Relaxed structures from a DFT study of Fe on Si's site at the perfect screw dislocation in Si (Fd-3m)

They can include metastable forms and reference structures, such as a clean host or a free molecule. Learned potentials proposed many of the starting structures, and made any amorphous part.

The defect in the perfect supercell (FeSi575, charge +2, net moment 2 μB), relaxed in r2SCAN:
576
Lattice="20.0042 -18.8602 0 20.0042 18.8602 0 0 0 15.3993" pbc="T T T"
Si 20.005 -16.5 0.001
Si 22.229 -15.716 0
Si 15.56 -13.357 0.001
Si 22.227 -13.358 0
Si 17.783 -12.572 0
Si 24.451 -12.574 -0.001
Si 11.114 -10.215 0
Si 17.782 -10.215 -0.001
Si 13.337 -9.43 0
Si 20.006 -9.429 -0.001
Si 26.676 -9.43 0
Si 13.336 -7.072 0
Si 20.004 -7.071 -0.001
Si 8.89 -6.288 0
Si 15.559 -6.287 0
Si 22.228 -6.284 -0.001
Si 28.909 -6.275 0.002
Si 8.89 -3.93 0
Si 15.558 -3.929 -0.001
Si 22.224 -3.927 -0.001
Si 28.888 -3.92 -0.001
Si 35.569 -3.92 0.009
Si 4.447 -3.143 0
Si 11.113 -3.145 -0.001
Si 17.781 -3.143 -0.001
Si 24.446 -3.14 0
Si 31.109 -3.138 0.018
Si 4.445 -0.786 0
Si 11.113 -0.787 -0.001
Si 17.781 -0.785 0
Si 24.447 -0.783 0
Si 31.118 -0.77 0.002
Si 37.789 -0.781 0.003
Si 0.004 0.003 0.001
Si 6.668 -0.002 0
Si 13.335 -0.003 -0.001
Si 20.003 0 0
Si 26.669 0.003 0.001
Si 33.343 0.002 0.005
Si 6.667 2.356 0
Si 13.336 2.356 -0.001
Si 20.004 2.358 0
Si 26.67 2.36 0.001
Si 33.342 2.363 0.001
Si 8.89 3.139 -0.001
Si 15.558 3.139 0
Si 22.226 3.144 0
Si 28.893 3.144 0.001
Si 35.565 3.145 0.002
Si 8.889 5.498 0
Si 15.561 5.498 0
Si 22.227 5.501 0.001
Si 28.895 5.503 0
Si 11.112 6.279 -0.001
Si 17.783 6.283 0
Si 24.449 6.287 0.001
Si 31.118 6.286 0.001
Si 11.11 8.64 0.003
Si 17.787 8.64 0
Si 24.45 8.644 0.001
Si 20.007 9.429 0.001
Si 26.672 9.43 0.001
Si 13.358 11.785 0.017
Si 20.007 11.786 0.001
Si 26.672 11.787 0
Si 22.229 12.575 0.001
Si 22.227 14.931 0.001
Si 17.79 15.723 0.002
Si 18.895 -15.714 1.926
Si 18.894 -13.357 1.925
Si 25.559 -13.361 1.925
Si 14.449 -12.573 1.926
Si 21.117 -12.572 1.925
Si 14.448 -10.214 1.925
Si 21.116 -10.215 1.924
Si 27.782 -10.22 1.926
Si 10.002 -9.431 1.925
Si 16.671 -9.429 1.925
Si 23.34 -9.429 1.924
Si 10.002 -7.073 1.925
Si 16.671 -7.072 1.924
Si 23.341 -7.073 1.92
Si 30.006 -7.078 1.926
Si 12.225 -6.288 1.925
Si 18.893 -6.285 1.924
Si 25.567 -6.282 1.924
Si 32.219 -6.275 1.924
Si 5.556 -3.93 1.925
Si 12.224 -3.93 1.924
Si 18.892 -3.928 1.924
Si 25.558 -3.927 1.924
Si 32.234 -3.92 1.933
Si 7.779 -3.145 1.925
Si 14.447 -3.145 1.924
Si 21.114 -3.142 1.924
Si 27.779 -3.139 1.929
Si 34.456 -3.136 1.932
Si 1.112 -0.784 1.926
Si 7.779 -0.787 1.925
Si 14.447 -0.786 1.924
Si 21.114 -0.785 1.925
Si 27.782 -0.782 1.925
Si 34.456 -0.779 1.93
Si 3.335 0 1.925
Si 10.002 -0.003 1.924
Si 16.669 -0.001 1.924
Si 23.336 0.002 1.925
Si 30.003 0.002 1.931
Si 36.678 0.004 1.928
Si 3.334 2.357 1.925
Si 10.001 2.355 1.924
Si 16.67 2.357 1.925
Si 23.337 2.359 1.925
Si 30.007 2.362 1.925
Si 36.676 2.362 1.927
Si 5.556 3.142 1.925
Si 12.223 3.139 1.924
Si 18.892 3.142 1.925
Si 25.559 3.145 1.926
Si 32.23 3.145 1.927
Si 12.223 5.497 1.925
Si 18.894 5.5 1.925
Si 25.561 5.502 1.926
Si 32.23 5.504 1.925
Si 7.778 6.283 1.924
Si 14.443 6.284 1.919
Si 21.116 6.286 1.926
Si 27.783 6.287 1.926
Si 14.451 8.647 1.928
Si 21.117 8.643 1.926
Si 27.784 8.644 1.925
Si 9.999 9.426 1.926
Si 16.672 9.43 1.922
Si 23.339 9.43 1.926
Si 16.674 11.785 1.934
Si 23.338 11.787 1.926
Si 18.897 12.579 1.923
Si 25.561 12.573 1.926
Si 18.896 14.934 1.928
Si 21.119 15.719 1.926
Si 22.228 -15.716 3.85
Si 22.226 -13.359 3.85
Si 17.783 -12.572 3.85
Si 24.449 -12.575 3.849
Si 11.115 -10.215 3.85
Si 17.782 -10.214 3.849
Si 24.448 -10.218 3.849
Si 13.337 -9.43 3.85
Si 20.005 -9.429 3.849
Si 26.67 -9.432 3.849
Si 13.337 -7.072 3.85
Si 20.007 -7.072 3.847
Si 26.672 -7.075 3.848
Si 15.56 -6.286 3.85
Si 22.23 -6.285 3.847
Si 28.892 -6.285 3.849
Si 8.89 -3.93 3.85
Si 15.559 -3.929 3.849
Si 22.226 -3.928 3.849
Si 28.896 -3.928 3.849
Si 11.113 -3.145 3.849
Si 17.781 -3.142 3.849
Si 24.448 -3.141 3.85
Si 4.445 -0.786 3.85
Si 11.113 -0.787 3.849
Si 17.781 -0.785 3.85
Si 24.449 -0.785 3.849
Si 6.668 -0.002 3.85
Si 13.335 -0.003 3.849
Si 20.003 0.001 3.85
Si 6.667 2.356 3.849
Si 13.335 2.356 3.849
Si 20.004 2.358 3.85
Si 8.889 3.14 3.849
Si 15.556 3.143 3.847
Si 8.889 5.497 3.849
Si 15.558 5.504 3.849
Si 28.896 5.502 3.85
Si 11.111 6.282 3.849
Si 17.78 6.286 3.849
Si 11.111 8.639 3.85
Si 13.331 9.43 3.847
Si 20.004 9.431 3.85
Si 22.226 12.576 3.849
Si 20.005 -16.501 3.851
Si 15.56 -13.356 3.851
Si 8.89 -6.288 3.85
Si 35.567 -3.924 3.855
Si 4.447 -3.143 3.85
Si 31.115 -3.138 3.856
Si 31.12 -0.781 3.853
Si 37.789 -0.782 3.852
Si 0.003 0.002 3.851
Si 26.67 0.002 3.851
Si 33.342 0.005 3.853
Si 26.672 2.359 3.85
Si 33.342 2.362 3.852
Si 22.226 3.144 3.85
Si 28.894 3.144 3.852
Si 35.565 3.147 3.851
Si 22.227 5.501 3.85
Si 24.449 6.287 3.851
Si 31.119 6.287 3.851
Si 17.782 8.643 3.851
Si 24.45 8.644 3.851
Si 26.672 9.429 3.851
Si 13.343 11.785 3.853
Si 20.003 11.787 3.852
Si 26.671 11.786 3.851
Si 15.559 12.58 3.851
Si 22.228 14.932 3.851
Si 17.785 15.721 3.852
Si 18.894 -15.715 5.775
Si 18.893 -13.358 5.775
Si 25.559 -13.361 5.773
Si 14.449 -12.571 5.775
Si 21.116 -12.573 5.774
Si 14.449 -10.214 5.775
Si 21.115 -10.216 5.774
Si 27.781 -10.22 5.772
Si 10.003 -9.431 5.775
Si 16.672 -9.429 5.774
Si 23.337 -9.43 5.773
Si 10.002 -7.073 5.775
Si 16.673 -7.072 5.774
Si 23.338 -7.074 5.773
Si 30.005 -7.076 5.771
Si 12.225 -6.287 5.774
Si 18.896 -6.285 5.774
Si 25.559 -6.285 5.772
Si 32.221 -6.281 5.774
Si 5.556 -3.93 5.775
Si 12.224 -3.93 5.774
Si 18.893 -3.928 5.774
Si 25.561 -3.929 5.774
Si 32.232 -3.926 5.777
Si 7.779 -3.145 5.775
Si 14.447 -3.144 5.774
Si 21.115 -3.142 5.774
Si 27.782 -3.141 5.774
Si 34.453 -3.139 5.777
Si 1.113 -0.784 5.775
Si 7.779 -0.788 5.774
Si 14.447 -0.787 5.774
Si 21.115 -0.785 5.774
Si 27.784 -0.784 5.775
Si 34.454 -0.781 5.777
Si 3.335 0 5.775
Si 10.001 -0.003 5.774
Si 16.668 0.001 5.774
Si 23.337 0.001 5.774
Si 30.005 0.003 5.777
Si 36.676 0.003 5.776
Si 3.334 2.357 5.774
Si 10.001 2.354 5.774
Si 16.669 2.36 5.773
Si 23.338 2.358 5.774
Si 30.008 2.36 5.776
Si 36.676 2.361 5.776
Si 5.556 3.142 5.774
Si 12.223 3.139 5.773
Si 18.891 3.144 5.774
Si 25.56 3.144 5.775
Si 32.23 3.146 5.776
Si 12.223 5.496 5.773
Si 18.893 5.501 5.774
Si 25.561 5.501 5.775
Si 32.231 5.503 5.775
Si 7.778 6.284 5.773
Si 14.444 6.285 5.773
Si 21.115 6.287 5.775
Si 27.784 6.285 5.776
Si 14.448 8.643 5.773
Si 21.115 8.644 5.775
Si 27.785 8.643 5.775
Si 9.998 9.427 5.772
Si 16.668 9.431 5.775
Si 23.337 9.431 5.775
Si 16.671 11.787 5.777
Si 23.334 11.787 5.776
Si 18.892 12.577 5.776
Si 25.558 12.573 5.775
Si 18.895 14.934 5.777
Si 21.118 15.719 5.776
Si 20.005 -16.501 7.7
Si 22.227 -15.717 7.699
Si 15.56 -13.357 7.7
Si 22.226 -13.36 7.699
Si 17.783 -12.572 7.7
Si 24.448 -12.575 7.698
Si 11.114 -10.215 7.7
Si 17.782 -10.214 7.699
Si 24.447 -10.218 7.697
Si 13.337 -9.43 7.7
Si 20.006 -9.429 7.699
Si 26.669 -9.432 7.696
Si 13.337 -7.072 7.699
Si 20.005 -7.072 7.7
Si 26.669 -7.075 7.695
Si 8.89 -6.288 7.699
Si 15.56 -6.286 7.699
Si 22.229 -6.285 7.698
Si 28.889 -6.285 7.691
Si 8.89 -3.93 7.699
Si 15.559 -3.929 7.699
Si 22.226 -3.928 7.698
Si 28.895 -3.929 7.7
Si 35.566 -3.925 7.7
Si 4.446 -3.143 7.7
Si 11.113 -3.145 7.699
Si 17.78 -3.143 7.698
Si 24.447 -3.141 7.697
Si 31.115 -3.14 7.7
Si 4.445 -0.786 7.7
Si 11.112 -0.788 7.699
Si 17.781 -0.784 7.698
Si 24.449 -0.784 7.699
Si 31.12 -0.783 7.701
Si 37.788 -0.783 7.7
Si 0.002 0.002 7.7
Si 6.668 -0.002 7.699
Si 13.335 -0.003 7.699
Si 20.003 0 7.698
Si 26.67 0.002 7.698
Si 33.341 0.004 7.7
Si 6.667 2.355 7.699
Si 13.335 2.355 7.698
Si 20.004 2.358 7.699
Si 26.672 2.359 7.7
Si 33.342 2.361 7.7
Si 8.889 3.139 7.698
Si 15.556 3.141 7.7
Si 22.226 3.144 7.699
Si 28.895 3.142 7.701
Si 35.565 3.146 7.7
Si 8.888 5.496 7.697
Si 15.559 5.501 7.697
Si 22.227 5.501 7.699
Si 28.897 5.501 7.702
Si 11.111 6.281 7.697
Si 17.78 6.286 7.7
Si 24.449 6.287 7.699
Si 31.119 6.287 7.7
Si 11.11 8.638 7.694
Si 17.782 8.644 7.699
Si 24.45 8.644 7.7
Si 13.33 9.428 7.699
Si 20.004 9.431 7.701
Si 26.672 9.429 7.7
Si 13.341 11.782 7.696
Si 20 11.787 7.702
Si 26.671 11.787 7.699
Si 15.556 12.578 7.702
Si 22.224 12.575 7.702
Si 22.227 14.932 7.7
Si 17.784 15.72 7.701
Si 18.895 -15.715 9.625
Si 18.894 -13.358 9.624
Si 25.559 -13.362 9.622
Si 14.449 -12.573 9.625
Si 21.117 -12.573 9.624
Si 14.448 -10.215 9.625
Si 21.115 -10.215 9.624
Si 27.78 -10.222 9.619
Si 10.002 -9.431 9.625
Si 16.672 -9.429 9.624
Si 23.339 -9.43 9.622
Si 10.002 -7.073 9.624
Si 16.671 -7.072 9.624
Si 23.338 -7.074 9.625
Si 30 -7.081 9.614
Si 12.225 -6.288 9.624
Si 18.893 -6.285 9.623
Si 25.562 -6.283 9.618
Si 32.214 -6.281 9.625
Si 5.556 -3.93 9.624
Si 12.224 -3.93 9.624
Si 18.892 -3.928 9.623
Si 25.557 -3.927 9.623
Si 32.233 -3.925 9.624
Si 7.779 -3.145 9.624
Si 14.447 -3.145 9.624
Si 21.114 -3.142 9.623
Si 27.778 -3.139 9.619
Si 34.454 -3.139 9.623
Si 1.112 -0.785 9.625
Si 7.779 -0.787 9.624
Si 14.447 -0.787 9.623
Si 21.114 -0.785 9.623
Si 27.781 -0.782 9.625
Si 34.455 -0.781 9.624
Si 3.335 0 9.624
Si 10.001 -0.003 9.624
Si 16.669 -0.001 9.623
Si 23.336 0.002 9.623
Si 30.004 -0.003 9.624
Si 36.677 0.003 9.625
Si 3.333 2.357 9.624
Si 10 2.354 9.623
Si 16.67 2.357 9.623
Si 23.337 2.359 9.624
Si 30.008 2.359 9.628
Si 36.676 2.361 9.624
Si 5.556 3.141 9.623
Si 12.223 3.137 9.623
Si 18.892 3.142 9.623
Si 25.559 3.145 9.624
Si 32.23 3.144 9.625
Si 12.223 5.495 9.62
Si 18.894 5.5 9.624
Si 25.561 5.502 9.624
Si 32.23 5.503 9.626
Si 7.777 6.282 9.621
Si 14.444 6.278 9.626
Si 21.116 6.286 9.624
Si 27.783 6.286 9.625
Si 14.452 8.638 9.614
Si 21.117 8.643 9.624
Si 27.784 8.644 9.625
Si 9.997 9.423 9.617
Si 16.67 9.428 9.628
Si 23.339 9.43 9.624
Si 16.665 11.783 9.624
Si 23.338 11.787 9.625
Si 18.89 12.577 9.631
Si 25.561 12.573 9.624
Si 18.894 14.933 9.625
Si 21.118 15.718 9.626
Si 20.005 -16.501 11.549
Si 22.229 -15.716 11.549
Si 15.56 -13.357 11.55
Si 22.227 -13.359 11.549
Si 17.783 -12.573 11.549
Si 24.451 -12.575 11.548
Si 11.114 -10.215 11.55
Si 17.782 -10.215 11.549
Si 24.447 -10.217 11.548
Si 13.337 -9.431 11.549
Si 20.006 -9.429 11.549
Si 26.674 -9.432 11.544
Si 13.336 -7.072 11.549
Si 20.004 -7.071 11.549
Si 26.663 -7.077 11.549
Si 8.89 -6.288 11.549
Si 15.559 -6.287 11.549
Si 22.228 -6.284 11.548
Si 28.894 -6.277 11.53
Si 8.89 -3.93 11.549
Si 15.558 -3.929 11.549
Si 22.224 -3.927 11.548
Si 28.886 -3.922 11.549
Si 35.563 -3.924 11.548
Si 31.111 -3.151 11.546
Si 4.446 -3.144 11.55
Si 11.113 -3.145 11.549
Si 17.78 -3.143 11.548
Si 24.446 -3.14 11.547
Si 4.445 -0.786 11.549
Si 11.113 -0.787 11.549
Si 17.781 -0.785 11.549
Si 24.447 -0.783 11.549
Si 37.787 -0.783 11.55
Si 6.668 -0.002 11.549
Si 13.335 -0.003 11.549
Si 20.003 0 11.548
Si 26.669 0.003 11.549
Si 33.342 -0.001 11.549
Si 6.666 2.355 11.548
Si 13.336 2.355 11.548
Si 20.004 2.358 11.549
Si 26.67 2.36 11.549
Si 8.889 3.137 11.548
Si 15.558 3.139 11.548
Si 22.226 3.144 11.549
Si 28.893 3.143 11.55
Si 35.565 3.144 11.55
Si 8.887 5.495 11.546
Si 15.562 5.497 11.548
Si 22.227 5.501 11.549
Si 11.111 6.273 11.546
Si 17.783 6.283 11.549
Si 24.449 6.287 11.549
Si 31.118 6.286 11.55
Si 11.108 8.632 11.538
Si 17.787 8.64 11.549
Si 24.45 8.644 11.549
Si 20.007 9.429 11.549
Si 26.672 9.43 11.549
Si 13.338 11.76 11.532
Si 20.007 11.786 11.55
Si 26.672 11.787 11.549
Si 22.229 12.575 11.549
Si 31.12 -0.779 11.555
Si 0.003 0.002 11.55
Si 33.341 2.362 11.551
Si 28.895 5.502 11.55
Si 13.331 9.405 11.553
Si 15.556 12.58 11.566
Si 22.227 14.931 11.55
Si 17.786 15.72 11.551
Si 18.895 -15.717 13.475
Si 18.892 -13.358 13.474
Si 25.56 -13.358 13.473
Si 14.449 -12.573 13.475
Si 21.117 -12.573 13.474
Si 14.448 -10.215 13.474
Si 21.115 -10.216 13.473
Si 27.777 -10.215 13.471
Si 10.002 -9.431 13.475
Si 16.671 -9.43 13.474
Si 23.34 -9.429 13.473
Si 10.002 -7.073 13.474
Si 16.67 -7.072 13.474
Si 23.336 -7.073 13.473
Si 29.987 -7.081 13.456
Si 12.225 -6.288 13.474
Si 18.893 -6.286 13.474
Si 25.562 -6.282 13.472
Fe 32.232 -6.279 13.474
Si 5.557 -3.93 13.475
Si 12.224 -3.93 13.474
Si 18.892 -3.928 13.474
Si 25.555 -3.925 13.473
Si 32.224 -3.9 13.49
Si 7.78 -3.145 13.474
Si 14.447 -3.145 13.474
Si 21.114 -3.142 13.473
Si 27.776 -3.137 13.474
Si 34.461 -3.148 13.479
Si 1.112 -0.784 13.475
Si 7.779 -0.787 13.474
Si 14.447 -0.787 13.474
Si 21.114 -0.785 13.474
Si 27.779 -0.78 13.474
Si 34.449 -0.777 13.477
Si 3.337 0.001 13.474
Si 10.002 -0.003 13.474
Si 16.669 -0.001 13.474
Si 23.336 0.002 13.474
Si 30.002 0 13.476
Si 36.679 -0.001 13.476
Si 3.334 2.359 13.474
Si 10.001 2.356 13.473
Si 16.671 2.357 13.474
Si 23.337 2.359 13.474
Si 30.006 2.362 13.475
Si 36.673 2.36 13.475
Si 5.559 3.143 13.474
Si 12.224 3.139 13.473
Si 18.893 3.142 13.474
Si 25.559 3.145 13.475
Si 32.229 3.143 13.475
Si 12.224 5.498 13.473
Si 18.895 5.499 13.474
Si 25.56 5.502 13.475
Si 32.23 5.503 13.475
Si 7.784 6.283 13.473
Si 14.449 6.276 13.474
Si 21.116 6.286 13.474
Si 27.783 6.286 13.475
Si 14.457 8.636 13.473
Si 21.118 8.643 13.475
Si 27.784 8.644 13.475
Si 10.015 9.419 13.469
Si 16.676 9.425 13.475
Si 23.34 9.43 13.475
Si 16.679 11.781 13.476
Si 23.339 11.787 13.475
Si 18.9 12.575 13.475
Si 25.561 12.573 13.475
Si 18.894 14.932 13.476
Si 21.118 15.719 13.475
Si 24.448 -10.216 15.398
Si 26.674 -7.075 15.391
Si 13.331 9.423 15.385
Si 15.574 12.585 15.394
